Relaxed crystal structures

NH4FeBr3 (P1), relaxed in r2SCAN+rVV10:
{"group": "P1", "cell": {"a": 6.14, "b": 7.334, "c": 7.353, "alpha": 60.82, "beta": 88.51, "gamma": 87.78}, "sites": [["N", "1a", 0, 0, 0], ["N", "1a", 0.4822, 0.3284, 0.3218], ["H", "1a", 0.167, 0.9986, 0.9946], ["H", "1a", 0.3542, 0.2449, 0.4118], ["H", "1a", 0.4697, 0.3474, 0.1735], ["H", "1a", 0.483, 0.4719, 0.316], ["H", "1a", 0.6246, 0.2462, 0.3864], ["H", "1a", 0.9428, 0.1316, 0.8704], ["H", "1a", 0.9491, 0.0021, 0.1338], ["H", "1a", 0.9491, 0.8673, 0.0008], ["Fe", "1a", 0.2237, 0.662, 0.6638], ["Fe", "1a", 0.7232, 0.6636, 0.6625], ["Br", "1a", 0.4536, 0.8601, 0.7911], ["Br", "1a", 0.4837, 0.7926, 0.3328], ["Br", "1a", 0.4888, 0.3315, 0.8571], ["Br", "1a", 0.9565, 0.9979, 0.465], ["Br", "1a", 0.9609, 0.5363, 0.9903], ["Br", "1a", 0.9916, 0.4679, 0.531]]}

NH4FeF3 (P-4m2), relaxed in r2SCAN+rVV10:
{"group": "P-4m2", "cell": {"a": 4.238, "c": 3.941}, "sites": [["N", "1a", 0, 0, 0], ["H", "4j", 0.1967, 0, 0.1526], ["Fe", "1c", 0.5, 0.5, 0.5], ["F", "1b", 0.5, 0.5, 0], ["F", "2g", 0, 0.5, 0.5299]]}

FeF2·2H2O (Immm), relaxed in r2SCAN+rVV10:
{"group": "Immm", "cell": {"a": 8.991, "b": 9.085, "c": 3.905}, "sites": [["Fe", "4e", 0.1696, 0, 0], ["F", "4f", 0.3296, 0.5, 0], ["F", "4g", 0, 0.1756, 0], ["O", "8n", 0.3336, 0.1704, 0], ["H", "16o", 0.3782, 0.2173, 0.1981]]}

FeH(OH)F2·H2O (C2/m), relaxed in r2SCAN+rVV10:
{"group": "C2/m", "cell": {"a": 14.943, "b": 3.922, "c": 5.898, "beta": 114.08}, "sites": [["Fe", "4i", 0.1024, 0, 0.9975], ["F", "4i", 0.122, 0.5, 1.0093], ["F", "4i", 0.1451, 0, 0.7233], ["O", "4i", 0.9634, 0, 0.7773], ["O", "4i", 0.2394, 0, 0.2744], ["H", "4i", 0.9307, 0, 0.5967], ["H", "8j", 0.2803, 0.1996, 0.281], ["H", "4i", 0.002, 0.5, 0.5648]]}

FeH(OH)F2·H2O (C2/m), relaxed in r2SCAN+rVV10:
{"group": "C2/m", "cell": {"a": 9.071, "b": 3.902, "c": 9.018, "beta": 100.19}, "sites": [["Fe", "4i", 0.0099, 0, 0.8252], ["F", "4i", 0.8598, 0, 0.9639], ["F", "4i", 0.8458, 0, 0.6638], ["O", "4i", 0.0474, 0.5, 0.8429], ["O", "4i", 0.1698, 0, 0.6988], ["H", "4i", 0.1429, 0.5, 0.9128], ["H", "8j", 0.2271, 0.2032, 0.6785], ["H", "4h", 0, 0.4046, 0.5]]}

FeH(OH)F2·H2O (Cm), relaxed in r2SCAN+rVV10:
{"group": "Cm", "cell": {"a": 9.123, "b": 3.972, "c": 8.978, "beta": 82.8}, "sites": [["Fe", "2a", 0.0099, 0, 0.828], ["Fe", "2a", 0.9849, 0, 0.1818], ["F", "2a", 0.8587, 0, 1.0156], ["O", "2a", 0.1304, 0, 0.0051], ["H", "2a", 0.236, 0, 0.0075], ["F", "2a", 0.8592, 0, 0.7024], ["F", "2a", 0.1294, 0, 0.3153], ["O", "2a", 0.0278, 0.5, 0.8429], ["H", "2a", 0.0888, 0.5, 0.9243], ["F", "2a", 0.9668, 0.5, 0.1913], ["O", "2a", 0.185, 0, 0.6656], ["O", "2a", 0.8063, 0, 0.3392], ["H", "4b", 0.2499, 0.1976, 0.6688], ["H", "4b", 0.741, 0.1974, 0.3376], ["H", "4b", -0.0033, 0.4062, 0.5096]]}

FeC2N4H2 (Pnnm), relaxed in r2SCAN+rVV10:
{"group": "Pnnm", "cell": {"a": 6.575, "b": 8.577, "c": 3.311}, "sites": [["Fe", "2a", 0, 0, 0], ["N", "4g", 0.2237, 0.0261, 0.5], ["C", "4g", 0.3338, 0.1513, 0.5], ["N", "4g", 0.4239, 0.2695, 0.5], ["H", "4g", 0.3079, 0.9262, 0.5]]}
